Relaxed surfaces of Mg2Mn3O8 (C2/m)

Miller indices refer to the conventional cell with roughly a = 10.2 Å, b = 5.7 Å, c = 4.8 Å, beta = 109.6°. A slab's termination, or an adsorbate's site, needn't be the most stable one. Unless it was free, the lattice is the bulk crystal's, which may come from another functional.

A (100) slab (16 Mg, 24 Mn and 64 O atoms), relaxed in r2SCAN with the first 32 atoms held:
104
Lattice="9.6145 0 0 -0.0015 11.3209 0 0 0 23.3923" pbc="T T F"
Mg 3.174 0.002 6.533
Mg 7.982 0 6.535
Mg 3.173 5.662 6.535
Mg 7.981 5.662 6.537
O 0.201 0.001 6.933
O 5.007 0.001 6.934
O 0.2 5.661 6.934
O 5.007 5.662 6.934
O 2.314 1.573 6.999
O 7.122 1.572 6.999
O 2.314 4.09 6.999
O 7.121 4.09 6.999
O 2.313 7.233 6.998
O 7.12 7.233 6.998
O 2.313 9.751 6.999
O 7.119 9.75 6.999
O 4.755 2.831 7.065
O 9.563 2.831 7.065
O 4.754 8.492 7.065
O 9.561 8.491 7.065
Mn 0.79 1.385 8.037
Mn 5.599 1.383 8.036
Mn 3.185 2.83 8.045
Mn 7.992 2.832 8.045
Mn 0.792 4.28 8.037
Mn 5.598 4.278 8.037
Mn 0.791 7.045 8.036
Mn 5.598 7.043 8.037
Mn 3.185 8.493 8.045
Mn 7.992 8.491 8.046
Mn 0.791 9.941 8.037
Mn 5.598 9.939 8.037
O 1.499 0.002 9.05
O 6.308 0.001 9.049
O 1.5 5.662 9.049
O 6.306 5.661 9.049
O 4.048 1.52 9.117
O 8.854 1.521 9.118
O 1.542 2.832 9.065
O 6.35 2.831 9.065
O 4.047 4.141 9.118
O 8.855 4.142 9.117
O 4.047 7.181 9.117
O 8.854 7.181 9.117
O 1.542 8.492 9.065
O 6.349 8.492 9.065
O 4.047 9.802 9.118
O 8.854 9.802 9.118
Mg 3.186 0.001 10.215
Mg 7.993 0.001 10.215
Mg 3.185 5.661 10.215
Mg 7.992 5.661 10.215
Mg 0.004 2.831 10.679
Mg 4.812 2.83 10.679
Mg 0.004 8.491 10.679
Mg 4.811 8.491 10.679
O 1.657 0 11.828
O 6.464 0 11.828
O 3.952 1.317 11.777
O 8.76 1.317 11.777
O 3.952 4.344 11.777
O 8.759 4.344 11.777
O 1.656 5.66 11.828
O 6.464 5.66 11.828
O 3.952 6.977 11.777
O 8.759 6.977 11.777
O 3.951 10.005 11.777
O 8.758 10.005 11.777
O 1.684 2.83 11.856
O 6.491 2.83 11.856
O 1.683 8.49 11.856
O 6.49 8.49 11.856
Mn 0.011 0 12.837
Mn 4.818 0 12.837
Mn 0.01 5.66 12.837
Mn 4.818 5.66 12.837
Mn 2.401 1.45 12.867
Mn 7.208 1.45 12.867
Mn 2.4 4.21 12.866
Mn 7.207 4.21 12.866
Mn 2.4 7.11 12.867
Mn 7.207 7.11 12.867
Mn 2.4 9.871 12.866
Mn 7.207 9.871 12.866
O 3.256 0 13.824
O 8.063 0 13.824
O 3.255 5.66 13.824
O 8.062 5.66 13.824
O 0.88 1.245 13.895
O 5.687 1.245 13.895
O 0.88 4.415 13.895
O 5.687 4.415 13.895
O 0.879 6.906 13.895
O 5.687 6.906 13.895
O 0.879 10.075 13.895
O 5.686 10.075 13.895
O 2.98 2.83 13.976
O 7.788 2.83 13.976
O 2.98 8.491 13.976
O 7.787 8.491 13.976
Mg 0.02 2.83 14.317
Mg 4.827 2.83 14.318
Mg 0.019 8.49 14.318
Mg 4.826 8.49 14.318

A (100) slab with H added as an adsorbate (1 H, 16 Mg, 24 Mn and 64 O atoms, net moment 1 μB), relaxed in r2SCAN with the first 32 atoms held:
105
Lattice="9.6145 0 0 -0.0015 11.3209 0 0 0 23.3923" pbc="T T F"
Mg 3.174 0.002 6.533
Mg 7.982 0 6.535
Mg 3.173 5.662 6.535
Mg 7.981 5.662 6.537
O 0.201 0.001 6.933
O 5.007 0.001 6.934
O 0.2 5.661 6.934
O 5.007 5.662 6.934
O 2.314 1.573 6.999
O 7.122 1.572 6.999
O 2.314 4.09 6.999
O 7.121 4.09 6.999
O 2.313 7.233 6.998
O 7.12 7.233 6.998
O 2.313 9.751 6.999
O 7.119 9.75 6.999
O 4.755 2.831 7.065
O 9.563 2.831 7.065
O 4.754 8.492 7.065
O 9.561 8.491 7.065
Mn 0.79 1.385 8.037
Mn 5.599 1.383 8.036
Mn 3.185 2.83 8.045
Mn 7.992 2.832 8.045
Mn 0.792 4.28 8.037
Mn 5.598 4.278 8.037
Mn 0.791 7.045 8.036
Mn 5.598 7.043 8.037
Mn 3.185 8.493 8.045
Mn 7.992 8.491 8.046
Mn 0.791 9.941 8.037
Mn 5.598 9.939 8.037
O 1.502 5.666 9.047
O 4.047 1.52 9.111
O 8.853 1.519 9.116
O 1.541 2.831 9.061
O 6.348 2.831 9.061
O 4.046 4.142 9.111
O 8.854 4.144 9.114
O 6.308 5.666 9.051
O 4.043 7.176 9.129
O 8.854 7.179 9.129
O 1.548 8.492 9.071
O 6.353 8.491 9.072
O 4.046 9.803 9.135
O 8.854 9.803 9.131
O 1.5 11.319 9.052
O 6.306 11.317 9.051
Mg 3.19 0.013 10.213
Mg 7.988 0 10.233
Mg 3.184 5.649 10.227
Mg 7.992 5.66 10.238
Mg 0.052 8.487 10.58
Mg 4.835 8.476 10.578
Mg 0.014 2.829 10.693
Mg 4.814 2.831 10.695
O 3.964 1.273 11.744
O 3.966 4.382 11.743
O 8.774 1.277 11.759
O 1.718 2.82 11.819
O 6.533 2.823 11.819
O 8.775 4.368 11.755
O 1.658 5.657 11.823
O 6.49 5.658 11.849
O 1.667 11.291 11.839
O 6.478 11.313 11.85
O 4.004 7.071 11.888
O 8.808 7.056 11.866
O 3.995 9.896 11.892
O 8.802 9.921 11.871
O 1.606 8.496 11.967
O 6.404 8.487 11.959
Mn 0.017 0.017 12.884
Mn 4.841 0.014 12.878
Mn 2.423 1.474 12.854
Mn 7.224 1.459 12.856
Mn 2.428 4.22 12.854
Mn 7.235 4.195 12.854
Mn 0.035 5.633 12.876
Mn 4.844 5.63 12.884
Mn 2.386 7.014 12.918
Mn 2.364 9.934 12.908
Mn 7.206 7.08 12.96
Mn 7.2 9.884 12.959
Mg 0.003 8.474 13.306
Mg 4.831 8.476 13.314
O 3.265 0.041 13.842
O 8.075 5.619 13.846
O 8.071 0.03 13.852
O 0.886 1.28 13.887
O 5.695 1.287 13.886
O 0.895 4.378 13.894
O 5.708 4.359 13.888
O 3.287 5.604 13.856
O 0.893 6.893 13.942
O 5.69 6.887 13.949
O 0.881 10.071 13.947
O 5.678 10.082 13.944
O 3.024 2.82 13.952
O 7.837 2.822 13.956
O 7.818 8.487 13.986
O 3.049 8.513 14.086
Mg 0.037 2.833 14.454
Mg 4.831 2.829 14.465
H 2.67 8.515 14.971

A (100) slab with H added as an adsorbate (1 H, 16 Mg, 24 Mn and 64 O atoms, net moment 1 μB), relaxed in r2SCAN with the first 32 atoms held:
105
Lattice="9.6145 0 0 -0.0015 11.3209 0 0 0 23.3923" pbc="T T F"
Mg 3.174 0.002 6.533
Mg 7.982 0 6.535
Mg 3.173 5.662 6.535
Mg 7.981 5.662 6.537
O 0.201 0.001 6.933
O 5.007 0.001 6.934
O 0.2 5.661 6.934
O 5.007 5.662 6.934
O 2.314 1.573 6.999
O 7.122 1.572 6.999
O 2.314 4.09 6.999
O 7.121 4.09 6.999
O 2.313 7.233 6.998
O 7.12 7.233 6.998
O 2.313 9.751 6.999
O 7.119 9.75 6.999
O 4.755 2.831 7.065
O 9.563 2.831 7.065
O 4.754 8.492 7.065
O 9.561 8.491 7.065
Mn 0.79 1.385 8.037
Mn 5.599 1.383 8.036
Mn 3.185 2.83 8.045
Mn 7.992 2.832 8.045
Mn 0.792 4.28 8.037
Mn 5.598 4.278 8.037
Mn 0.791 7.045 8.036
Mn 5.598 7.043 8.037
Mn 3.185 8.493 8.045
Mn 7.992 8.491 8.046
Mn 0.791 9.941 8.037
Mn 5.598 9.939 8.037
O 6.314 0.001 9.045
O 6.309 5.66 9.045
O 1.496 0.002 9.055
O 4.047 1.521 9.11
O 8.854 1.516 9.128
O 1.543 2.832 9.072
O 6.353 2.832 9.061
O 4.046 4.141 9.112
O 8.852 4.146 9.129
O 1.496 5.662 9.053
O 4.046 7.18 9.103
O 8.853 7.178 9.133
O 1.543 8.492 9.073
O 6.352 8.492 9.063
O 4.046 9.803 9.113
O 8.853 9.808 9.128
Mg 3.185 0.004 10.236
Mg 7.994 0.003 10.25
Mg 3.187 5.661 10.227
Mg 7.974 5.663 10.234
Mg 0.041 2.826 10.582
Mg 0.045 8.501 10.577
Mg 4.813 2.842 10.705
Mg 4.828 8.509 10.695
O 3.943 6.982 11.719
O 6.492 0.014 11.809
O 3.94 1.321 11.754
O 6.506 2.85 11.838
O 8.831 4.312 11.843
O 3.938 4.365 11.76
O 6.502 5.685 11.811
O 6.509 8.507 11.848
O 3.945 10.021 11.758
O 1.667 0.002 11.886
O 8.826 1.393 11.863
O 1.67 5.675 11.886
O 8.849 7.068 11.884
O 8.825 9.953 11.859
O 1.591 2.837 11.959
O 1.595 8.491 11.977
Mn 4.827 0.016 12.807
Mn 4.818 5.682 12.825
Mn 0.058 0.011 12.945
Mn 2.43 1.45 12.921
Mn 7.197 1.471 12.886
Mn 2.44 4.243 12.915
Mn 7.158 4.228 12.893
Mn 0.021 5.632 12.881
Mn 2.524 7.097 12.895
Mn 7.185 7.127 12.892
Mn 2.434 9.883 12.924
Mn 7.197 9.888 12.89
Mg 9.61 8.516 13.318
Mg 0.008 2.838 13.374
O 3.299 0.013 13.841
O 8.049 0.018 13.84
O 8.051 5.669 13.833
O 5.666 1.275 13.87
O 5.675 4.42 13.906
O 3.277 5.644 13.866
O 5.673 6.933 13.891
O 5.675 10.095 13.881
O 0.915 1.266 13.962
O 3.06 2.84 13.968
O 7.787 2.845 13.961
O 0.887 4.439 13.956
O 0.883 6.954 14.047
O 3.098 8.497 13.972
O 7.79 8.51 13.972
O 0.914 10.064 13.959
Mg 4.87 2.843 14.478
Mg 4.906 8.518 14.487
H 1.071 6.494 14.872

A (100) slab (16 Mg, 24 Mn and 64 O atoms), relaxed in r2SCAN with the first 32 atoms held:
104
Lattice="9.6145 0 0 -0.0015 11.3209 0 0 0 23.3923" pbc="T T F"
Mg 3.174 0.002 6.533
Mg 7.982 0 6.535
Mg 3.173 5.662 6.535
Mg 7.981 5.662 6.537
O 0.201 0.001 6.933
O 5.007 0.001 6.934
O 0.2 5.661 6.934
O 5.007 5.662 6.934
O 2.314 1.573 6.999
O 7.122 1.572 6.999
O 2.314 4.09 6.999
O 7.121 4.09 6.999
O 2.313 7.233 6.998
O 7.12 7.233 6.998
O 2.313 9.751 6.999
O 7.119 9.75 6.999
O 4.755 2.831 7.065
O 9.563 2.831 7.065
O 4.754 8.492 7.065
O 9.561 8.491 7.065
Mn 0.79 1.385 8.037
Mn 5.599 1.383 8.036
Mn 3.185 2.83 8.045
Mn 7.992 2.832 8.045
Mn 0.792 4.28 8.037
Mn 5.598 4.278 8.037
Mn 0.791 7.045 8.036
Mn 5.598 7.043 8.037
Mn 3.185 8.493 8.045
Mn 7.992 8.491 8.046
Mn 0.791 9.941 8.037
Mn 5.598 9.939 8.037
O 6.314 0.001 9.044
O 6.313 5.661 9.045
O 1.497 0.002 9.053
O 4.047 1.521 9.11
O 8.853 1.516 9.128
O 1.54 2.832 9.071
O 6.353 2.831 9.061
O 4.046 4.141 9.111
O 8.852 4.148 9.127
O 1.497 5.662 9.053
O 4.046 7.181 9.11
O 8.853 7.176 9.128
O 1.54 8.492 9.07
O 6.352 8.492 9.061
O 4.046 9.802 9.111
O 8.852 9.808 9.127
Mg 3.185 0.002 10.231
Mg 3.185 5.663 10.231
Mg 7.99 5.662 10.25
Mg 7.991 0.002 10.25
Mg 0.021 2.833 10.582
Mg 0.021 8.493 10.582
Mg 4.818 2.833 10.702
Mg 4.818 8.494 10.702
O 6.485 0.004 11.81
O 3.941 1.312 11.75
O 6.508 2.834 11.839
O 3.941 4.356 11.751
O 6.484 5.664 11.81
O 3.94 6.973 11.751
O 6.508 8.495 11.84
O 3.94 10.016 11.751
O 1.661 0.004 11.874
O 8.818 1.383 11.859
O 1.601 2.834 11.939
O 8.817 4.286 11.858
O 1.66 5.665 11.874
O 8.817 7.044 11.86
O 1.6 8.495 11.939
O 8.816 9.945 11.859
Mn 4.822 0.004 12.806
Mn 4.821 5.664 12.806
Mn 0.05 0.004 12.937
Mn 2.428 1.443 12.911
Mn 7.19 1.456 12.887
Mn 2.427 4.225 12.91
Mn 7.19 4.212 12.887
Mn 0.049 5.665 12.937
Mn 2.427 7.104 12.911
Mn 7.189 7.117 12.887
Mn 2.427 9.885 12.911
Mn 7.189 9.873 12.887
Mg 9.611 2.834 13.357
Mg 9.61 8.494 13.355
O 3.288 0.004 13.833
O 8.044 0.004 13.839
O 3.287 5.664 13.833
O 8.043 5.665 13.839
O 0.912 1.265 13.946
O 5.66 1.261 13.873
O 0.912 4.403 13.945
O 5.66 4.408 13.873
O 0.911 6.926 13.946
O 5.659 6.921 13.873
O 0.911 10.063 13.945
O 5.66 10.069 13.873
O 3.07 2.834 13.954
O 7.778 2.834 13.967
O 3.07 8.495 13.954
O 7.776 8.495 13.968
Mg 4.876 2.834 14.49
Mg 4.876 8.495 14.49
